Relaxed surfaces of MgB2C6N18H38 (R-3)

Miller indices refer to the conventional cell with roughly a = 11.4 Å, c = 13.9 Å. A slab's termination, or an adsorbate's site, needn't be the most stable one. Unless it was free, the lattice is the bulk crystal's, which may come from another functional.

A (10-11) slab (4 B, 12 C, 76 H, 2 Mg and 36 N atoms), relaxed in r2SCAN+rVV10:
130
Lattice="8.1015 0 0 -0.1021 8.1008 0 0 0 30.6885" pbc="T T F"
H 0.964 5.836 7.144
H 2.665 5.903 7.365
H 1.26 2.226 7.689
N 1.742 5.915 7.779
H 4.533 4.7 7.897
H 5.278 6.563 8.056
N 0.798 1.943 8.535
H 6.434 4.98 8.468
B 5.292 5.43 8.523
H 0.435 0.997 8.564
H 7.733 6.653 8.825
H 4.023 0.832 8.929
H 2.028 4.089 8.852
C 1.558 6.73 8.874
N 4.608 1.652 9.033
H 4.116 2.536 9.007
H 3.54 6.609 9.309
N 0.399 7.072 9.348
N 2.702 7.17 9.464
N 2.132 3.47 9.649
C 1.296 2.393 9.719
H 6.039 3.53 9.72
H 4.931 5.46 9.703
C 5.652 1.552 9.889
H 5.601 7.731 9.872
N 6.166 0.425 10.309
N 6.17 2.736 10.344
H 2.549 7.457 10.432
H 2.287 3.977 10.515
H 7.129 2.621 10.668
N 0.949 1.791 10.822
H 6.592 5.588 10.936
Mg 7.941 7.992 11.295
H 1.378 2.233 11.632
N 6.993 6.056 11.747
H 0.809 5.278 11.92
H 5.682 3.852 12.093
H 5.333 0.49 12.187
N 1.776 5.176 12.229
N 1.745 7.479 12.293
H 2.315 0.178 12.713
C 2.294 6.359 12.675
H 2.966 2.491 12.848
H 1.943 4.366 12.821
N 5.779 4.411 12.937
C 6.597 5.497 12.858
N 5.196 0.759 13.163
N 7.499 0.814 13.222
H 4.381 1.345 13.326
H 3.912 5.404 13.461
N 3.368 6.261 13.508
H 3.935 7.097 13.622
H 0.184 1.218 13.726
C 6.361 1.192 13.734
H 5.822 3.859 13.79
H 1.339 2.908 13.932
B 2.494 2.491 13.983
H 7.287 6.998 13.96
N 7.014 6.019 14.051
H 2.491 1.343 14.419
H 3.161 3.21 14.704
N 6.223 2.012 14.815
H 6.416 5.825 14.851
H 5.347 1.962 15.329
H 0.655 5.66 15.28
H 7.038 2.131 15.409
H 2.346 5.828 15.359
H 1.277 1.965 15.837
N 1.47 5.779 15.874
H 4.532 4.581 15.984
H 5.202 6.448 16.269
N 0.679 1.771 16.637
H 0.406 0.792 16.729
B 5.2 5.3 16.706
H 6.354 4.883 16.757
H 1.871 3.932 16.899
C 1.333 6.598 16.955
H 7.509 6.572 16.962
H 3.759 0.694 17.067
N 4.325 1.53 17.18
H 3.782 2.387 17.227
H 3.312 6.446 17.363
N 0.194 6.977 17.467
N 2.497 7.032 17.526
C 1.096 2.294 17.831
N 1.914 3.38 17.752
H 4.727 5.299 17.841
H 5.75 3.425 17.867
C 5.399 1.432 18.013
H 5.378 7.613 17.975
N 5.948 0.312 18.396
N 5.917 2.615 18.459
H 2.36 7.301 18.501
H 2.011 3.939 18.596
H 6.884 2.513 18.768
N 0.7 1.735 18.942
H 6.315 5.558 19.057
Mg 7.751 7.899 19.394
H 1.101 2.203 19.753
N 6.744 6 19.867
H 0.564 5.169 20.021
H 5.406 3.814 20.173
H 5.144 0.334 20.256
N 1.523 5.055 20.344
N 1.527 7.366 20.38
H 2.092 0.06 20.816
C 2.041 6.239 20.799
H 2.762 2.33 20.985
H 1.654 4.261 20.969
N 5.562 4.32 21.039
C 6.397 5.397 20.969
N 4.991 0.62 21.224
N 7.294 0.719 21.34
H 4.154 1.182 21.38
H 3.577 5.254 21.681
N 3.085 6.139 21.655
C 6.135 1.06 21.815
H 5.665 3.701 21.837
H 3.67 6.958 21.76
H 8.062 1.137 21.863
H 7.258 6.794 22.124
B 2.401 2.361 22.166
H 1.259 2.811 22.22
N 6.895 5.847 22.153
H 2.415 1.227 22.632
H 3.161 3.09 22.791
N 5.952 1.876 22.91
H 6.433 5.564 23
H 5.028 1.887 23.324
H 6.729 1.955 23.544

A (0001) slab (6 B, 18 C, 114 H, 3 Mg and 54 N atoms), relaxed in r2SCAN+rVV10:
195
Lattice="11.5291 0 0 5.7646 9.9845 0 0 0 29.8997" pbc="T T F"
H 4.422 0.255 7.466
H 9.098 3.702 7.466
H 3.775 6.028 7.466
H 10.707 5.231 8.083
H 13.175 6.656 8.083
H 10.706 8.081 8.083
N 4.883 0.538 8.311
N 8.621 3.96 8.311
N 3.789 5.487 8.311
H 4.726 1.492 8.607
H 7.874 3.347 8.607
H 4.694 5.146 8.607
H 5.765 3.328 8.96
N 10.445 5.267 9.062
N 13.275 6.412 9.062
N 10.868 8.29 9.062
C 9.344 4.594 9.276
C 14.408 5.795 9.276
C 10.836 9.58 9.276
H 1.083 0.406 9.612
H 10.636 0.735 9.612
H 5.575 8.843 9.612
H 11.859 3.75 9.676
H 8.847 7.824 9.676
H 13.882 8.395 9.676
B 0 0 10.027
B 5.765 3.328 10.184
H 12.223 2.166 10.271
H 7.294 8.301 10.271
H 15.071 9.502 10.271
N 12.285 3.174 10.39
Mg 11.529 6.656 10.422
N 8.135 7.743 10.39
N 14.167 9.052 10.39
N 5.231 0.07 10.54
N 8.854 4.495 10.54
N 3.209 5.42 10.54
H 5.592 1.017 10.599
H 6.648 2.58 10.589
H 4.675 2.938 10.589
H 7.852 4.334 10.599
H 5.971 4.467 10.589
H 3.85 4.633 10.599
H 9.211 5.23 11.155
H 13.923 5.361 11.155
H 11.453 9.377 11.155
H 0 0 11.256
C 12.268 3.715 11.624
C 8.612 7.487 11.624
C 13.707 8.767 11.624
H 3.543 0.506 11.802
H 9.32 2.815 11.802
N 12.086 5.007 11.767
H 4.431 6.664 11.802
N 9.822 6.999 11.767
N 12.679 7.963 11.767
H 9.162 0.191 12.453
H 1.349 1.955 12.453
H 6.783 7.838 12.453
H 4.997 2.042 12.604
H 7.262 3.306 12.604
H 5.035 4.636 12.604
N 3.017 0.602 12.666
N 9.499 2.312 12.666
N 12.453 2.852 12.668
N 4.777 7.071 12.666
N 7.773 7.759 12.668
N 14.362 9.358 12.668
H 12.06 5.264 12.751
H 10.058 6.893 12.751
H 12.47 7.812 12.751
H 10.491 2.217 12.879
H 15.893 7.977 12.879
H 8.203 9.776 12.879
H 12.78 3.257 13.539
H 7.96 7.273 13.539
H 13.847 9.439 13.539
N 4.728 1.952 13.58
N 7.475 3.119 13.58
N 5.091 4.914 13.58
H 0 0 13.734
C 3.668 1.196 13.701
C 8.66 2.578 13.701
C 4.966 6.21 13.701
H 6.013 0.488 14.29
H 3.181 4.533 14.29
H 8.1 4.964 14.29
H 11.209 5.546 14.531
H 12.651 6.934 14.531
H 10.728 7.489 14.531
N 3.151 0.972 14.945
N 9.112 2.243 14.945
Mg 5.765 3.328 14.95
H 13.242 5.147 14.923
H 9.366 5.928 14.923
B 11.529 6.656 14.949
N 5.031 6.77 14.945
H 11.98 8.894 14.923
B 0 0 14.951
H 2.163 0.729 14.977
H 9.817 1.509 14.977
N 13.946 4.413 14.955
N 8.378 5.685 14.955
H 5.314 7.747 14.977
N 12.263 9.871 14.955
H 11.85 1.11 15.369
H 6.566 9.152 15.369
H 16.172 9.707 15.369
H 3.43 1.693 15.61
H 8.348 2.124 15.61
H 5.516 6.168 15.61
C 6.563 0.446 16.199
C 2.87 4.078 16.199
C 7.861 5.461 16.199
H 11.529 6.656 16.166
N 6.438 1.742 16.32
N 4.054 3.538 16.32
N 6.801 4.705 16.32
H 10.278 3.399 16.361
H 14.975 7.202 16.361
H 9.334 9.368 16.361
H 12.568 4.44 17.02
H 9.09 6.865 17.02
H 12.93 8.664 17.02
H 10.999 1.392 17.149
H 16.353 8.829 17.149
H 7.236 9.748 17.149
N 10.606 3.804 17.232
N 13.559 4.344 17.234
N 8.512 6.054 17.234
N 14.461 7.283 17.232
N 9.521 8.882 17.232
N 12.516 9.57 17.234
H 6.494 2.021 17.296
H 4.267 3.35 17.296
H 6.532 4.614 17.296
H 10.18 4.702 17.447
H 13.897 6.465 17.447
H 10.511 8.802 17.447
N 10.972 1.649 18.133
H 13.738 3.841 18.098
H 7.986 6.151 18.098
N 16.144 8.677 18.133
N 7.471 9.642 18.133
H 12.863 9.977 18.098
C 10.79 2.942 18.275
C 15.116 7.874 18.275
C 8.682 9.154 18.275
H 11.529 6.656 18.644
H 9.135 1.295 18.744
H 2.319 1.426 18.744
H 5.84 7.264 18.744
H 7.679 2.023 19.301
H 5.558 2.189 19.311
H 3.677 2.323 19.301
H 6.854 3.719 19.311
H 4.882 4.076 19.311
H 5.938 5.639 19.301
N 8.32 1.236 19.36
N 2.676 2.161 19.36
N 6.298 6.587 19.36
Mg 0 0 19.477
N 10.773 3.483 19.51
N 14.656 7.588 19.51
N 9.159 8.898 19.51
H 10.835 4.49 19.629
H 13.752 7.139 19.629
H 10 8.34 19.629
B 5.765 3.328 19.715
B 11.529 6.656 19.873
H 11.199 2.907 20.224
H 14.941 8.246 20.224
H 8.447 8.817 20.224
H 12.423 5.921 20.288
H 10.446 6.25 20.288
H 11.719 7.798 20.288
C 8.651 0.861 20.623
C 2.185 2.062 20.623
C 6.458 7.061 20.623
N 9.784 0.244 20.837
N 1.084 1.39 20.837
N 6.426 8.351 20.837
H 5.765 3.328 20.94
H 6.835 1.511 21.292
H 3.655 3.31 21.292
H 6.803 5.164 21.292
N 7.74 1.17 21.588
N 2.908 2.697 21.588
N 6.646 6.118 21.588
H 9.884 0 21.817
H 0.823 1.425 21.817
H 6.587 8.56 21.817
H 7.755 0.628 22.434
H 2.432 2.955 22.434
H 7.108 6.401 22.434

A (01-12) slab (4 B, 12 C, 76 H, 2 Mg and 36 N atoms), relaxed in r2SCAN+rVV10 with the first 74 atoms held:
130
Lattice="8.1015 0 0 0 11.5291 0 0 0 29.4523" pbc="T T F"
N 5.967 1.022 11.554
N 4.347 2.747 11.553
H 3.888 8.203 11.572
C 2.271 9.44 11.691
Mg 7.897 0 11.88
C 5.422 2.089 12.07
H 3.805 3.326 12.189
N 3.346 8.782 12.208
N 1.726 10.508 12.207
C 1.118 2.899 12.491
N 6.995 8.176 12.489
N 0.728 1.723 12.899
H 4.52 5.765 12.851
H 6.399 7.48 12.932
H 3.913 9.286 12.885
H 1.895 4.727 12.955
H 5.191 11.286 12.97
H 0.636 7.077 13.058
H 7.271 8.944 13.103
H 2.2 10.789 13.062
N 5.95 2.619 13.214
N 1.936 3.738 13.187
H 2.329 7.165 13.213
H 6.924 2.342 13.343
H 5.774 3.61 13.365
H 6.364 5.436 13.565
N 1.463 6.756 13.554
H 1.123 1.497 13.81
B 5.215 5.765 13.853
N 5.072 10.795 13.857
N 7.376 10.828 13.908
H 2.045 3.555 14.18
H 5.232 6.888 14.35
H 4.259 11.09 14.393
H 0.069 10.772 14.541
C 6.246 10.719 14.553
H 4.764 4.969 14.674
H 2.827 0.795 14.778
H 7.522 6.522 14.911
C 1.345 6.574 14.899
H 3.332 6.203 15.059
H 2.359 10.405 15.102
H 5.546 2.209 15.272
N 0.215 6.466 15.544
B 2.376 0 15.599
H 6.468 4.267 15.642
N 2.519 6.499 15.595
H 1.227 0.329 15.888
N 6.128 10.538 15.899
H 1.817 2.155 16.087
H 0.667 3.422 16.109
N 1.641 3.145 16.238
H 5.262 10.128 16.239
N 5.655 2.027 16.266
H 0.32 8.35 16.349
H 5.391 6.505 16.39
H 6.955 10.217 16.395
H 5.697 1.038 16.497
H 2.4 6.008 16.482
H 1.192 9.813 16.52
H 3.071 0 16.601
N 6.863 4.042 16.553
H 3.678 8.008 16.568
C 6.473 2.865 16.962
N 0.596 9.118 16.963
N 5.865 6.786 17.245
N 4.245 8.511 17.244
H 3.786 2.438 17.264
C 2.169 3.675 17.383
Mg 7.795 5.765 17.572
C 5.32 7.854 17.761
N 3.244 3.018 17.9
N 1.624 4.743 17.899
H 3.703 9.091 17.88
H 0.852 0.13 7.342
H 4.208 10.586 7.349
H 2.555 11.517 7.554
N 1.668 0.356 7.884
H 5.816 9.628 8.055
B 4.864 10.343 8.352
H 5.29 11.401 8.828
C 1.513 0.527 9.219
H 7.688 0.574 9.185
H 4.169 9.778 9.196
H 3.474 0.168 9.514
H 5.628 8.071 9.584
N 0.364 0.653 9.836
N 2.671 0.633 9.94
H 2.373 8.522 9.891
H 6.53 10.036 9.967
H 0.92 9.359 10.215
N 5.796 7.791 10.543
H 0.397 2.597 10.642
N 1.72 8.861 10.583
H 5.482 0.717 10.713
H 5.895 6.804 10.725
H 2.515 0.326 10.9
H 3.794 2.245 10.866
H 1.183 4.112 10.857
N 6.918 9.838 10.889
N 0.695 3.338 11.275
C 6.582 8.647 11.274
N 6.896 2.426 18.178
C 1.009 8.647 18.178
H 6.408 1.652 18.595
H 3.797 3.52 18.586
H 5.076 5.438 18.553
N 0.673 7.456 18.563
H 2.109 5.048 18.739
H 1.696 10.489 18.727
H 7.195 3.167 18.81
N 5.871 8.433 18.869
N 1.795 9.502 18.91
H 6.671 7.935 19.238
N 4.92 5.131 19.512
H 1.061 7.258 19.486
N 7.227 5.111 19.616
H 5.219 8.771 19.561
H 4.117 5.597 19.938
H 1.963 9.222 19.868
C 6.079 5.238 20.233
H 8.005 5.191 20.267
H 3.422 7.516 20.256
H 2.301 5.893 20.624
B 2.727 6.951 21.1
H 1.775 7.666 21.398
N 5.923 5.408 21.568
H 5.036 5.777 21.898
H 6.739 5.635 22.111
H 3.383 6.707 22.103

A (11-20) slab (4 B, 12 C, 76 H, 2 Mg and 36 N atoms), relaxed in r2SCAN+rVV10:
130
Lattice="8.1015 0 0 -0.2042 11.3829 0 0 0 29.5385" pbc="T T F"
H 1.811 2.114 7.606
H 1.285 11.097 7.903
N 2.1 2.041 8.57
N 0.952 0.022 8.696
H 4.022 1.035 8.987
H 2.227 2.939 9.024
C 1.367 1.147 9.337
H 0.421 10.676 9.323
N 4.571 0.316 9.44
H 5.561 2.643 9.563
N 6.231 1.9 9.696
H 3.824 10.97 9.894
C 5.737 0.673 10.039
H 7.067 2.163 10.198
N 1.099 1.334 10.585
H 1.229 7.142 10.619
H 5.357 8.288 10.623
H 3.512 3.597 10.724
H 1.623 4.302 10.781
H 2.931 7.428 10.771
N 1.982 7.777 10.816
H 1.431 2.248 10.89
H 5.787 10.361 10.909
N 6.199 11.291 10.86
H 7.907 8.911 11.12
C 1.728 9.069 11.149
N 0.542 9.6 11.261
N 2.835 9.85 11.344
B 2.647 4.109 11.432
H 3.68 9.357 11.63
B 5.438 7.828 11.755
H 3.062 5.158 11.892
H 4.726 6.839 11.864
H 2.615 10.674 11.902
H 6.603 7.525 12.004
Mg 0.073 0.16 12.109
H 4.428 2.644 12.285
H 2.39 3.337 12.361
H 5.316 1.205 12.469
N 6.341 4.171 12.455
H 5.447 4.644 12.471
H 5.065 8.668 12.577
C 6.4 2.846 12.706
H 7.144 4.735 12.697
N 5.201 2.175 12.751
H 0.207 2.793 12.846
N 7.506 2.169 12.884
H 2.096 6.945 12.904
H 2.387 1.409 12.999
N 1.906 0.55 13.253
H 1.526 4.78 13.38
H 6.66 9.51 13.405
N 7.01 10.418 13.703
N 2.045 7.132 13.897
H 5.805 7.145 13.852
N 0.909 5.128 14.11
H 3.83 5.95 14.141
H 2.118 8.113 14.149
C 2.296 11.335 14.252
H 4.13 1.159 14.431
H 0.81 10.037 14.449
H 7.365 1.251 14.722
N 4.384 5.286 14.669
C 1.239 6.336 14.654
N 1.787 10.154 14.715
H 0.635 4.441 14.816
N 6.008 6.92 14.824
N 3.616 0.406 14.87
C 6.556 10.739 14.884
H 3.869 4.533 15.108
H 6.986 7.038 15.089
C 5.499 5.739 15.287
N 7.09 0.564 15.429
H 5.677 8.961 15.39
H 3.965 11.124 15.398
N 5.75 9.942 15.641
H 1.99 9.93 15.687
N 0.785 6.656 15.835
H 1.136 7.564 16.134
H 6.473 0.912 16.158
N 6.094 5.142 16.286
H 5.613 4.282 16.54
H 5.699 10.129 16.635
H 7.792 2.898 16.692
N 0.493 3.523 16.655
H 0.856 0.956 16.842
C 1.6 2.845 16.833
N 2.798 3.517 16.788
H 2.731 8.406 16.961
H 2.552 1.048 17.067
N 1.659 1.521 17.084
H 2.683 4.486 17.07
H 5.609 2.354 17.177
H 3.572 3.048 17.253
Mg 7.927 5.531 17.43
H 1.192 9.55 17.534
H 4.937 0.534 17.646
H 5.18 6.4 17.636
H 3.069 10.235 17.674
B 2.357 9.246 17.783
H 4.115 7.718 17.908
B 5.352 1.582 18.106
N 4.96 7.224 18.195
N 7.253 7.474 18.278
C 6.068 8.005 18.389
H -0.112 8.164 18.418
H 6.569 3.444 18.649
H 2.008 6.714 18.629
N 1.596 5.783 18.679
N 5.813 9.297 18.723
H 6.376 1.39 18.758
H 4.487 2.094 18.815
H 4.864 9.646 18.768
H 2.438 8.786 18.915
H 6.566 9.932 18.919
N 6.9 4.358 18.954
H 0.932 3.528 19.34
C 2.262 5.019 19.5
H 3.971 6.104 19.644
N 1.769 3.791 19.843
H 2.438 3.049 19.976
N 3.429 5.376 20.099
C 6.632 4.544 20.202
H 7.374 6.398 20.216
H 5.773 2.753 20.515
H 3.978 4.657 20.551
N 7.047 5.669 20.843
N 5.9 3.65 20.969
H 6.51 5.978 21.635
H 6.188 3.577 21.933
